Relaxed surfaces of Ru10Hf12Bi4Na (P4/mmm)

Miller indices refer to the conventional cell with roughly a = 4.6 Å, c = 25.8 Å. A slab's termination, or an adsorbate's site, needn't be the most stable one. Unless it was free, the lattice is the bulk crystal's, which may come from another functional.

A (001) slab (8 Bi, 24 Hf, 2 Na and 20 Ru atoms), relaxed in r2SCAN:
54
Lattice="4.5542 0 0 0 9.1083 0 0 0 41.1243" pbc="T T F"
Na 0 0 7.94
Bi 2.277 4.554 10.038
Bi 0 2.34 10.112
Bi 0 6.769 10.112
Bi 2.277 0 10.178
Hf 0 0 12.423
Hf 2.277 2.289 12.428
Hf 0 4.554 12.431
Hf 2.277 6.819 12.428
Ru 2.277 0 14.067
Ru 0 2.279 14.071
Ru 2.277 4.554 14.073
Ru 0 6.829 14.071
Hf 0 0 15.687
Hf 2.277 2.276 15.69
Hf 0 4.554 15.692
Hf 2.277 6.832 15.69
Ru 2.277 0 17.324
Ru 0 2.277 17.325
Ru 2.277 4.554 17.326
Ru 0 6.832 17.325
Hf 0 0 18.935
Hf 2.277 2.277 18.936
Hf 0 4.554 18.937
Hf 2.277 6.832 18.936
Ru 2.277 0 20.562
Ru 0 2.277 20.562
Ru 2.277 4.554 20.562
Ru 0 6.831 20.562
Hf 0 0 22.188
Hf 2.277 2.277 22.188
Hf 0 4.554 22.19
Hf 2.277 6.831 22.188
Ru 2.277 0 23.799
Ru 0 2.277 23.799
Ru 2.277 4.554 23.8
Ru 0 6.831 23.799
Hf 0 0 25.432
Hf 2.277 2.278 25.434
Hf 0 4.554 25.438
Hf 2.277 6.83 25.434
Ru 2.277 0 27.052
Ru 0 2.275 27.053
Ru 2.277 4.554 27.057
Ru 0 6.833 27.053
Hf 0 0 28.693
Hf 2.277 2.265 28.696
Hf 0 4.554 28.701
Hf 2.277 6.843 28.696
Bi 2.277 4.554 30.946
Bi 0 2.214 31.012
Bi 0 6.894 31.012
Bi 2.277 0 31.086
Na 0 4.554 33.184

A (100) slab (12 Bi, 36 Hf, 3 Na and 30 Ru atoms), relaxed in r2SCAN with the first 27 atoms held:
81
Lattice="4.5542 0 0 0 26.1243 0 0 0 26.3854" pbc="T T F"
Ru 0 0 12.054
Hf 2.277 1.627 12.054
Ru 0 3.237 12.054
Hf 2.277 4.874 12.054
Ru 0 6.492 12.054
Hf 2.277 8.137 12.054
Bi 0 10.463 12.054
Bi 0 15.661 12.054
Hf 2.277 17.988 12.054
Ru 0 19.633 12.054
Hf 2.277 21.25 12.054
Ru 0 22.887 12.054
Hf 2.277 24.497 12.054
Ru 2.277 0 14.331
Hf 0 1.627 14.331
Ru 2.277 3.237 14.331
Hf 0 4.874 14.331
Ru 2.277 6.492 14.331
Hf 0 8.134 14.331
Bi 2.277 10.463 14.331
Na 0 13.062 14.331
Bi 2.277 15.661 14.331
Hf 0 17.991 14.331
Ru 2.277 19.633 14.331
Hf 0 21.251 14.331
Ru 2.277 22.887 14.331
Hf 0 24.497 14.331
Bi 0 8.365 5.7
Bi 0 17.76 5.7
Hf 2.277 1.599 7.447
Hf 2.277 7.947 7.425
Hf 2.277 18.177 7.425
Hf 2.277 24.525 7.447
Hf 2.277 4.808 7.507
Hf 2.277 21.317 7.507
Ru 0 0 7.639
Ru 0 3.22 7.674
Ru 0 6.44 7.682
Ru 0 19.684 7.682
Ru 0 22.905 7.674
Bi 2.277 10.264 9.409
Bi 2.277 15.86 9.409
Hf 0 1.595 9.743
Hf 0 8.053 9.735
Na 0 13.062 9.683
Hf 0 18.072 9.735
Hf 0 24.53 9.743
Ru 2.277 0 9.778
Ru 2.277 3.207 9.787
Hf 0 4.788 9.799
Ru 2.277 6.427 9.815
Ru 2.277 19.697 9.815
Hf 0 21.336 9.799
Ru 2.277 22.917 9.787
Ru 0 0 16.608
Hf 2.277 1.594 16.643
Ru 0 3.205 16.599
Hf 2.277 4.785 16.588
Ru 0 6.419 16.571
Hf 2.277 8.042 16.65
Hf 2.277 18.082 16.65
Ru 0 19.706 16.571
Hf 2.277 21.339 16.588
Ru 0 22.92 16.599
Hf 2.277 24.53 16.643
Bi 0 10.227 16.969
Bi 0 15.897 16.969
Na 0 13.062 18.26
Ru 2.277 0 18.748
Ru 2.277 3.218 18.713
Ru 2.277 6.44 18.709
Ru 2.277 19.684 18.709
Ru 2.277 22.907 18.713
Hf 0 1.598 18.938
Hf 0 4.802 18.878
Hf 0 21.323 18.878
Hf 0 24.526 18.938
Hf 0 7.943 18.953
Hf 0 18.181 18.953
Bi 2.277 8.422 20.653
Bi 2.277 17.702 20.653

A (001) slab (4 Bi, 12 Hf, 1 Na and 10 Ru atoms), relaxed in r2SCAN with the first 18 atoms held:
27
Lattice="4.5542 0 0 0 4.5542 0 0 0 38.5252" pbc="T T F"
Hf 0 0 12.428
Hf 2.277 2.277 12.426
Ru 2.277 0 14.07
Ru 0 2.277 14.07
Hf 0 0 15.689
Hf 2.277 2.277 15.688
Ru 2.277 0 17.325
Ru 0 2.277 17.325
Hf 0 0 18.935
Hf 2.277 2.277 18.935
Ru 2.277 0 20.562
Ru 0 2.277 20.562
Hf 0 0 22.189
Hf 2.277 2.277 22.189
Ru 2.277 0 23.799
Ru 0 2.277 23.799
Hf 0 0 25.436
Hf 2.277 2.277 25.436
Na 0 0 7.699
Bi 2.277 0 10.104
Bi 0 2.277 10.104
Ru 2.277 0 27.05
Ru 0 2.277 27.05
Hf 0 0 28.696
Hf 2.277 2.277 28.697
Bi 2.277 0 31.049
Bi 0 2.277 31.049

A (101) slab (12 Bi, 36 Hf, 3 Na and 30 Ru atoms), relaxed in r2SCAN with the first 39 atoms held:
81
Lattice="4.5542 0 0 0 26.5183 0 0 0 29.8101" pbc="T T F"
Hf 0 0.039 11.82
Bi 0 14.255 11.987
Ru 2.277 1.625 12.096
Hf 0 3.237 12.377
Hf 2.277 16.547 12.386
Ru 2.277 4.831 12.655
Ru 0 18.168 12.669
Hf 0 6.449 12.937
Hf 2.277 19.762 12.946
Ru 0 21.374 13.227
Bi 2.277 8.743 13.337
Hf 2.277 22.96 13.504
Na 0 11.304 13.783
Ru 0 24.563 13.783
Hf 2.277 26.166 14.063
Bi 2.277 13.864 14.23
Ru 0 1.234 14.339
Hf 2.277 2.846 14.62
Hf 0 16.159 14.63
Ru 0 4.44 14.898
Ru 2.277 17.777 14.912
Hf 2.277 6.06 15.181
Hf 0 19.371 15.19
Ru 2.277 20.983 15.471
Bi 0 8.352 15.58
Hf 0 22.569 15.747
Ru 2.277 24.172 16.027
Hf 0 25.775 16.306
Bi 0 13.473 16.473
Ru 2.277 0.842 16.583
Hf 0 2.455 16.864
Hf 2.277 15.765 16.873
Ru 2.277 4.049 17.142
Ru 0 17.386 17.155
Hf 0 5.667 17.424
Hf 2.277 18.979 17.433
Ru 0 20.592 17.714
Bi 2.277 7.961 17.824
Hf 2.277 22.178 17.99
Bi 0 17.699 5.971
Hf 2.277 17.611 7.777
Ru 0 19.027 8.371
Hf 2.277 20.65 8.483
Ru 0 22.183 8.924
Hf 2.277 23.823 8.987
Na 0 12.837 9.057
Bi 2.277 15.021 9.281
Ru 0 25.367 9.458
Hf 2.277 0.465 9.553
Bi 0 8.084 9.764
Ru 0 2.033 10.035
Hf 2.277 3.64 10.135
Hf 0 17.047 10.102
Ru 2.277 18.632 10.47
Ru 0 5.287 10.592
Hf 0 20.25 10.744
Hf 2.277 6.759 10.826
Ru 2.277 21.813 11.003
Hf 0 23.411 11.239
Ru 2.277 24.976 11.551
Ru 0 23.761 18.261
Hf 2.277 25.331 18.573
Ru 0 0.407 18.808
Hf 0 15.464 18.998
Hf 2.277 1.974 19.089
Ru 2.277 16.917 19.224
Ru 0 3.553 19.325
Na 0 11.831 19.335
Hf 2.277 5.212 19.692
Hf 0 18.59 19.668
Ru 2.277 20.185 19.777
Bi 2.277 14.153 20.153
Bi 0 7.368 20.296
Hf 0 21.76 20.259
Ru 2.277 23.372 20.353
Hf 0 24.915 20.827
Ru 2.277 0.043 20.9
Hf 0 1.559 21.339
Ru 2.277 3.242 21.457
Hf 0 4.666 21.766
Bi 2.277 5.526 23.227

A (101) slab (20 Bi, 60 Hf, 5 Na and 50 Ru atoms), relaxed in r2SCAN with the first 39 atoms held:
135
Lattice="4.5542 0 0 0 26.5183 0 0 0 38.7831" pbc="T T F"
Hf 0 25.775 16.306
Bi 0 13.473 16.473
Ru 2.277 0.842 16.583
Hf 0 2.455 16.864
Hf 2.277 15.765 16.873
Ru 2.277 4.049 17.142
Ru 0 17.386 17.155
Hf 0 5.667 17.424
Hf 2.277 18.979 17.433
Ru 0 20.592 17.714
Bi 2.277 7.961 17.824
Hf 2.277 22.178 17.99
Na 0 10.522 18.27
Ru 0 23.781 18.27
Hf 2.277 25.384 18.549
Bi 2.277 13.082 18.716
Ru 0 0.451 18.826
Hf 2.277 2.064 19.107
Hf 0 15.377 19.116
Ru 0 3.658 19.385
Ru 2.277 16.995 19.398
Hf 2.277 5.278 19.667
Hf 0 18.589 19.676
Ru 2.277 20.201 19.957
Bi 0 7.57 20.067
Hf 0 21.787 20.234
Ru 2.277 23.39 20.513
Hf 0 24.993 20.793
Bi 0 12.691 20.96
Ru 2.277 0.06 21.069
Hf 0 1.673 21.35
Hf 2.277 14.983 21.359
Ru 2.277 3.267 21.628
Ru 0 16.603 21.642
Hf 0 4.884 21.91
Hf 2.277 18.197 21.919
Ru 0 19.81 22.201
Bi 2.277 7.179 22.31
Hf 2.277 21.396 22.477
Bi 0 17.663 6.002
Hf 2.277 17.633 7.793
Ru 0 19.057 8.377
Hf 2.277 20.658 8.507
Na 0 12.819 8.931
Ru 0 22.178 8.951
Hf 2.277 23.807 9.002
Bi 2.277 15.005 9.188
Hf 2.277 0.425 9.541
Bi 0 7.834 9.518
Ru 0 25.342 9.46
Ru 0 1.982 10.04
Hf 2.277 3.555 10.145
Hf 0 17.062 10.08
Ru 2.277 18.64 10.478
Ru 0 5.159 10.579
Hf 2.277 6.628 10.734
Hf 0 20.248 10.78
Ru 2.277 21.812 11.035
Hf 0 23.403 11.261
Ru 2.277 24.968 11.564
Hf 0 0.03 11.802
Bi 0 14.366 11.794
Ru 2.277 1.601 12.128
Hf 2.277 16.57 12.335
Hf 0 3.172 12.406
Ru 2.277 4.752 12.7
Ru 0 18.165 12.697
Hf 0 6.417 12.894
Bi 2.277 8.716 12.921
Hf 2.277 19.767 12.983
Ru 0 21.384 13.278
Hf 2.277 22.976 13.517
Na 0 11.237 13.61
Ru 0 24.565 13.821
Bi 2.277 13.877 14.102
Hf 2.277 26.16 14.065
Ru 0 1.223 14.374
Hf 2.277 2.832 14.648
Hf 0 16.152 14.636
Ru 0 4.443 14.93
Ru 2.277 17.76 14.92
Hf 2.277 6.062 15.178
Hf 0 19.368 15.207
Bi 0 8.37 15.418
Ru 2.277 20.982 15.487
Hf 0 22.576 15.758
Ru 2.277 24.173 16.04
Ru 0 22.997 22.744
Hf 2.277 24.594 23.025
Na 0 9.735 23.205
Bi 2.277 12.296 23.337
Ru 0 26.187 23.294
Hf 2.277 1.288 23.573
Hf 0 14.602 23.596
Ru 0 2.891 23.863
Ru 2.277 16.222 23.853
Hf 0 17.829 24.137
Hf 2.277 4.52 24.153
Ru 2.277 19.436 24.412
Bi 0 6.753 24.723
Hf 0 21.012 24.721
Ru 2.277 22.607 24.967
Hf 0 24.191 25.267
Ru 2.277 25.785 25.507
Hf 0 0.872 25.788
Bi 0 11.95 25.785
Hf 2.277 14.26 25.86
Ru 2.277 2.491 26.081
Ru 0 15.905 26.084
Hf 0 4.077 26.401
Hf 2.277 17.485 26.38
Ru 0 19.053 26.662
Hf 2.277 20.622 26.985
Bi 2.277 6.376 27.097
Ru 0 22.205 27.226
Hf 2.277 23.77 27.527
Ru 0 25.361 27.749
Hf 2.277 0.405 28.02
Hf 0 13.998 28.022
Ru 2.277 15.462 28.197
Ru 0 1.983 28.279
Hf 0 17.087 28.631
Hf 2.277 3.607 28.68
Na 0 10.52 28.729
Ru 2.277 18.662 28.747
Hf 0 20.222 29.246
Ru 2.277 21.827 29.328
Bi 0 5.797 29.4
Bi 2.277 12.84 29.371
Hf 0 23.358 29.788
Ru 2.277 24.996 29.844
Hf 0 26.496 30.285
Ru 2.277 1.637 30.416
Hf 0 3.065 30.748
Bi 2.277 3.891 32.229

A (201) slab (20 Bi, 60 Hf, 5 Na and 50 Ru atoms), relaxed in r2SCAN with the first 55 atoms held:
135
Lattice="4.5542 0 0 0 52.4468 0 0 0 28.1595" pbc="T T F"
Na 0 38.643 11.811
Bi 0 15.009 12.037
Bi 2.277 41.232 12.037
Hf 2.277 17.327 12.239
Hf 0 43.553 12.239
Ru 0 18.965 12.382
Ru 2.277 45.189 12.382
Hf 2.277 20.577 12.522
Hf 0 46.801 12.522
Ru 0 22.208 12.664
Ru 2.277 48.431 12.664
Hf 2.277 23.811 12.804
Hf 0 50.035 12.804
Ru 0 25.432 12.946
Ru 2.277 51.656 12.946
Hf 0 0.83 13.087
Hf 2.277 27.053 13.087
Ru 2.277 2.434 13.227
Ru 0 28.657 13.227
Hf 0 4.064 13.369
Hf 2.277 30.288 13.369
Ru 2.277 5.676 13.509
Ru 0 31.9 13.509
Hf 0 7.312 13.652
Hf 2.277 33.538 13.652
Bi 2.277 9.633 13.854
Bi 0 35.856 13.854
Na 0 12.222 14.08
Bi 2.277 14.811 14.305
Bi 0 41.035 14.305
Hf 0 17.132 14.508
Hf 2.277 43.352 14.507
Ru 2.277 18.767 14.65
Ru 0 44.991 14.65
Hf 0 20.38 14.791
Hf 2.277 46.603 14.791
Ru 2.277 22.01 14.933
Ru 0 48.233 14.933
Hf 0 23.614 15.073
Hf 2.277 49.837 15.073
Ru 2.277 25.235 15.214
Ru 0 51.458 15.214
Hf 2.277 0.632 15.355
Hf 0 26.856 15.355
Ru 0 2.236 15.495
Ru 2.277 28.459 15.495
Hf 2.277 3.867 15.637
Hf 0 30.09 15.637
Ru 0 5.479 15.778
Ru 2.277 31.702 15.778
Hf 2.277 7.117 15.921
Hf 0 33.338 15.92
Bi 0 9.435 16.123
Bi 2.277 35.658 16.123
Na 0 38.248 16.348
Bi 0 17.846 5.777
Bi 0 34.333 7.349
Hf 2.277 17.95 7.576
Ru 0 19.419 8.031
Hf 2.277 21.05 8
Hf 2.277 24.249 8.219
Ru 0 22.617 8.305
Ru 0 25.825 8.547
Hf 2.277 27.435 8.495
Hf 2.277 30.623 8.833
Ru 0 29.027 8.862
Bi 0 42.637 8.938
Hf 2.277 33.755 9.024
Ru 0 32.234 9.148
Na 0 13.255 9.303
Bi 2.277 15.499 9.328
Hf 0 17.625 9.931
Ru 2.277 19.227 10.157
Hf 2.277 43.821 10.158
Hf 0 20.866 10.287
Ru 0 45.291 10.276
Hf 2.277 47.02 10.264
Ru 2.277 22.442 10.409
Hf 0 24.052 10.505
Hf 2.277 50.247 10.537
Bi 0 8.842 10.586
Ru 0 48.584 10.562
Ru 2.277 25.637 10.679
Hf 2.277 1.019 10.817
Hf 0 27.228 10.782
Ru 0 51.842 10.837
Ru 2.277 28.831 10.967
Ru 0 2.652 11.129
Hf 2.277 4.246 11.11
Hf 0 30.406 11.115
Bi 2.277 35.897 11.188
Ru 2.277 32.036 11.273
Hf 0 33.667 11.331
Ru 0 5.958 11.414
Hf 2.277 7.417 11.553
Hf 0 43.267 16.62
Ru 2.277 44.702 16.748
Hf 2.277 16.993 16.808
Bi 0 14.746 16.924
Ru 0 18.639 16.884
Hf 2.277 20.259 17.047
Ru 2.277 48.017 17.032
Hf 0 46.427 17.053
Ru 0 21.839 17.193
Hf 0 49.651 17.343
Ru 2.277 51.274 17.324
Hf 2.277 23.44 17.377
Bi 2.277 41.717 17.437
Ru 0 25.035 17.483
Hf 0 0.42 17.624
Ru 2.277 2.083 17.6
Hf 2.277 26.622 17.654
Ru 0 28.232 17.75
Hf 0 3.643 17.898
Ru 2.277 5.396 17.893
Hf 2.277 29.81 17.887
Hf 0 6.82 18.027
Ru 0 31.423 18.003
Hf 2.277 33.075 18.223
Na 0 11.785 18.269
Bi 0 35.25 18.659
Ru 2.277 18.415 19.01
Bi 2.277 8.263 19.058
Hf 0 16.907 19.056
Hf 0 20.046 19.323
Ru 2.277 21.637 19.299
Ru 2.277 24.845 19.612
Hf 0 23.234 19.663
Hf 0 26.418 19.943
Ru 2.277 28.055 19.863
Ru 2.277 31.275 20.143
Hf 0 29.606 20.169
Hf 0 32.733 20.394
Bi 2.277 16.109 20.603
Bi 2.277 33.465 21.937

A (113) slab (16 Bi, 48 Hf, 4 Na and 40 Ru atoms), relaxed in r2SCAN with the first 39 atoms held:
108
Lattice="6.4406 0 0 3.2203 27.8534 0 0 0 26.9215" pbc="T T F"
Hf 3.22 1.22 11.309
Hf 6.441 1.221 11.309
Bi 1.61 7.021 11.738
Bi 4.83 7.021 11.738
Ru 4.83 16.738 11.898
Ru 8.051 16.738 11.898
Hf 3.22 21.859 12.075
Hf 6.441 21.859 12.075
Ru 4.83 26.98 12.252
Ru 8.051 26.98 12.252
Hf 3.22 4.278 12.44
Hf 6.441 4.281 12.441
Hf 3.22 14.637 12.838
Hf 6.441 14.64 12.838
Ru 4.83 19.791 13.027
Ru 8.051 19.791 13.027
Hf 3.22 24.912 13.204
Hf 6.441 24.912 13.204
Ru 1.61 2.179 13.381
Ru 4.83 2.179 13.381
Bi 1.61 11.897 13.541
Bi 4.83 11.897 13.541
Hf 3.22 17.697 13.969
Hf 6.441 17.698 13.969
Na 3.22 8.9 14.149
Ru 4.83 22.827 14.149
Ru 8.051 22.827 14.149
Hf 3.22 0.104 14.33
Hf 6.441 0.103 14.33
Bi 1.61 5.904 14.758
Bi 4.83 5.904 14.758
Ru 4.83 15.621 14.918
Ru 8.051 15.621 14.918
Hf 3.22 20.743 15.095
Hf 6.441 20.743 15.095
Ru 4.83 25.863 15.272
Ru 8.051 25.863 15.272
Hf 3.22 3.164 15.461
Hf 6.441 3.161 15.46
Bi 4.85 16.046 7.028
Bi 8.031 16.046 7.028
Hf 3.22 19.78 8.067
Hf 6.441 19.782 8.065
Hf 3.22 2.059 8.318
Hf 6.441 2.06 8.318
Ru 4.83 24.99 8.371
Ru 8.051 24.99 8.371
Bi 1.605 7.622 8.452
Bi 4.835 7.622 8.452
Na 3.22 10.489 8.935
Ru 4.833 18.003 9.002
Ru 8.048 18.003 9.002
Hf 3.22 23.058 9.007
Hf 6.441 23.059 9.007
Ru 1.61 0.342 9.264
Ru 4.831 0.342 9.264
Hf 3.22 5.227 9.501
Hf 6.441 5.228 9.499
Hf 3.22 15.821 9.764
Hf 6.441 15.82 9.771
Ru 4.83 20.915 9.96
Ru 8.051 20.915 9.96
Hf 3.22 26.052 10.125
Hf 6.441 26.052 10.125
Bi 1.614 13.207 10.219
Bi 4.827 13.207 10.219
Ru 1.609 3.253 10.289
Ru 4.831 3.253 10.289
Hf 3.22 18.838 11.019
Hf 6.441 18.839 11.02
Na 6.441 10.108 11.116
Ru 4.83 23.919 11.137
Ru 8.051 23.919 11.137
Hf 3.22 13.434 15.8
Hf 6.441 13.438 15.81
Ru 4.83 18.72 16.025
Ru 8.051 18.72 16.025
Hf 3.22 23.79 16.197
Hf 6.441 23.79 16.197
Ru 1.61 1.053 16.324
Ru 4.831 1.053 16.324
Hf 3.22 16.597 17.044
Hf 6.441 16.597 17.046
Ru 4.831 21.716 17.211
Ru 8.051 21.716 17.211
Na 6.441 7.768 17.349
Hf 3.22 26.773 17.41
Hf 6.441 26.775 17.409
Bi 1.604 10.953 17.477
Bi 4.837 10.953 17.477
Ru 4.827 14.449 17.694
Ru 8.054 14.449 17.694
Bi 1.606 4.683 18.043
Bi 4.834 4.683 18.043
Hf 3.22 19.602 18.177
Hf 6.441 19.602 18.178
Ru 4.83 24.605 18.229
Ru 8.051 24.605 18.229
Hf 6.441 1.949 18.408
Hf 3.22 1.951 18.407
Ru 4.83 17.69 18.788
Ru 8.051 17.69 18.788
Hf 3.22 13.074 19.037
Hf 6.441 13.083 19.039
Ru 1.611 0.089 19.112
Ru 4.83 0.089 19.112
Hf 3.22 22.849 19.145
Hf 6.441 22.849 19.145

A (111) slab (16 Bi, 48 Hf, 4 Na and 40 Ru atoms), relaxed in r2SCAN:
108
Lattice="6.4406 0 0 3.2203 26.3221 0 0 0 27.3862" pbc="T T F"
Bi 4.809 17.522 6.661
Bi 8.072 17.522 6.661
Hf 3.22 1.451 7.62
Hf 6.441 1.45 7.62
Hf 3.22 4.769 8.107
Hf 6.441 4.766 8.106
Ru 4.827 19.799 8.254
Ru 8.054 19.799 8.254
Hf 6.441 7.934 8.645
Hf 3.22 7.928 8.654
Ru 4.83 22.977 8.714
Ru 8.051 22.977 8.714
Ru 4.831 26.313 8.934
Ru 8.05 26.313 8.934
Na 6.441 13.002 9.223
Ru 1.61 3.036 9.299
Ru 4.831 3.036 9.299
Hf 3.22 18.059 9.311
Hf 6.441 18.057 9.302
Ru 1.608 6.154 9.784
Ru 4.832 6.154 9.784
Bi 1.613 10.229 9.837
Bi 4.828 10.229 9.837
Hf 3.22 21.234 9.823
Hf 6.441 21.233 9.82
Hf 3.22 24.394 10.169
Hf 6.441 24.393 10.169
Bi 4.826 15.548 10.424
Bi 8.055 15.548 10.424
Hf 3.22 1.227 10.769
Hf 6.441 1.227 10.769
Hf 3.22 4.441 11.242
Hf 6.441 4.439 11.242
Ru 4.831 19.337 11.269
Ru 8.05 19.337 11.269
Hf 6.441 7.756 11.632
Hf 3.22 7.749 11.652
Ru 4.83 22.577 11.694
Ru 8.051 22.577 11.694
Na 3.22 12.618 11.892
Ru 4.83 25.76 12.112
Ru 8.051 25.76 12.112
Ru 1.61 2.616 12.559
Ru 4.83 2.616 12.559
Hf 3.22 17.49 12.601
Hf 6.441 17.489 12.582
Ru 1.61 5.852 12.991
Ru 4.831 5.852 12.991
Hf 3.22 20.731 13.002
Hf 6.441 20.73 13.001
Hf 3.22 23.95 13.426
Hf 6.441 23.95 13.426
Bi 1.611 9.799 13.474
Bi 4.83 9.799 13.474
Bi 4.831 14.947 13.912
Bi 8.05 14.947 13.912
Hf 3.22 0.796 13.961
Hf 6.441 0.796 13.961
Hf 3.22 4.016 14.386
Hf 6.441 4.015 14.384
Ru 4.83 18.894 14.395
Ru 8.051 18.894 14.395
Hf 3.22 7.258 14.805
Hf 6.441 7.256 14.785
Ru 4.831 22.13 14.828
Ru 8.051 22.13 14.828
Ru 4.83 25.308 15.274
Ru 8.051 25.308 15.274
Na 6.441 12.128 15.494
Ru 1.61 2.169 15.693
Ru 4.83 2.169 15.693
Hf 6.441 16.997 15.734
Hf 3.22 16.99 15.754
Ru 1.611 5.409 16.117
Ru 4.83 5.409 16.117
Hf 3.22 20.307 16.144
Hf 6.441 20.305 16.144
Hf 3.22 23.519 16.618
Hf 6.441 23.519 16.617
Bi 1.606 9.198 16.962
Bi 4.835 9.198 16.962
Hf 3.22 0.353 17.217
Hf 6.441 0.352 17.217
Bi 4.833 14.517 17.549
Bi 8.048 14.517 17.549
Hf 3.22 3.514 17.567
Hf 6.441 3.512 17.563
Ru 4.829 18.592 17.603
Ru 8.052 18.592 17.603
Hf 3.22 6.689 18.084
Hf 6.441 6.687 18.076
Ru 4.83 21.711 18.088
Ru 8.051 21.711 18.088
Na 3.22 11.744 18.163
Ru 4.831 24.755 18.452
Ru 8.05 24.755 18.452
Ru 1.61 1.769 18.672
Ru 4.831 1.769 18.672
Hf 3.22 16.812 18.742
Hf 6.441 16.818 18.733
Ru 1.607 4.947 19.133
Ru 4.834 4.947 19.133
Hf 3.22 19.98 19.28
Hf 6.441 19.977 19.279
Hf 3.22 23.296 19.766
Hf 6.441 23.295 19.767
Bi 1.589 7.224 20.725
Bi 4.852 7.224 20.725

A (102) slab (12 Bi, 36 Hf, 3 Na and 30 Ru atoms), relaxed in r2SCAN with the first 56 atoms held:
81
Lattice="4.5542 0 0 0 27.6666 0 0 0 32.64" pbc="T T F"
Bi 0 12.539 11.8
Ru 2.277 20.112 12.029
Ru 0 26.975 12.01
Hf 2.277 0.854 12.549
Hf 2.277 14.736 12.566
Hf 0 21.632 12.559
Ru 0 2.382 13.082
Na 0 9.335 13.095
Ru 0 16.289 13.108
Ru 2.277 23.169 13.095
Hf 2.277 3.935 13.623
Hf 2.277 17.817 13.64
Hf 0 24.705 13.63
Bi 2.277 11.79 13.95
Ru 0 19.363 14.179
Ru 2.277 26.225 14.16
Bi 0 6.131 14.389
Hf 0 0.104 14.699
Hf 0 13.989 14.717
Hf 2.277 20.883 14.709
Ru 2.277 1.632 15.232
Ru 0 22.419 15.245
Ru 2.277 15.54 15.258
Hf 0 3.182 15.773
Hf 0 17.067 15.791
Hf 2.277 23.955 15.781
Bi 0 11.04 16.101
Ru 2.277 18.613 16.329
Ru 0 25.476 16.311
Bi 2.277 5.382 16.539
Hf 2.277 27.021 16.849
Hf 2.277 13.237 16.867
Hf 0 20.133 16.859
Ru 0 0.882 17.382
Na 0 7.836 17.395
Ru 0 14.79 17.408
Ru 2.277 21.669 17.395
Hf 2.277 2.435 17.924
Hf 2.277 16.318 17.941
Hf 0 23.206 17.931
Bi 2.277 10.29 18.251
Ru 0 17.863 18.48
Ru 2.277 24.726 18.461
Bi 0 4.632 18.69
Hf 0 12.49 19.018
Hf 2.277 19.383 19.01
Hf 0 26.271 19
Ru 2.277 0.133 19.532
Ru 0 20.92 19.545
Ru 2.277 14.04 19.558
Hf 0 1.683 20.073
Hf 0 15.568 20.091
Hf 2.277 22.456 20.081
Ru 2.277 17.114 20.63
Ru 0 23.976 20.611
Bi 2.277 3.882 20.84
Bi 0 15.685 6.917
Hf 2.277 16.386 8.458
Ru 0 17.753 8.973
Hf 2.277 19.401 9.353
Bi 2.277 13.463 9.47
Ru 0 20.822 10.048
Hf 0 15.539 10.406
Hf 2.277 22.436 10.396
Ru 2.277 17.107 11.034
Ru 0 23.88 11.106
Hf 2.277 25.479 11.441
Hf 0 18.621 11.509
Hf 2.277 25.468 21.126
Hf 0 18.608 21.197
Ru 2.277 20.207 21.534
Ru 0 26.993 21.617
Na 0 5.812 21.965
Hf 2.277 0.885 22.245
Hf 0 21.65 22.244
Ru 2.277 23.265 22.589
Bi 0 2.899 23.271
Hf 0 24.688 23.283
Ru 2.277 26.321 23.665
Hf 0 0.02 24.221
Bi 2.277 0.535 25.84
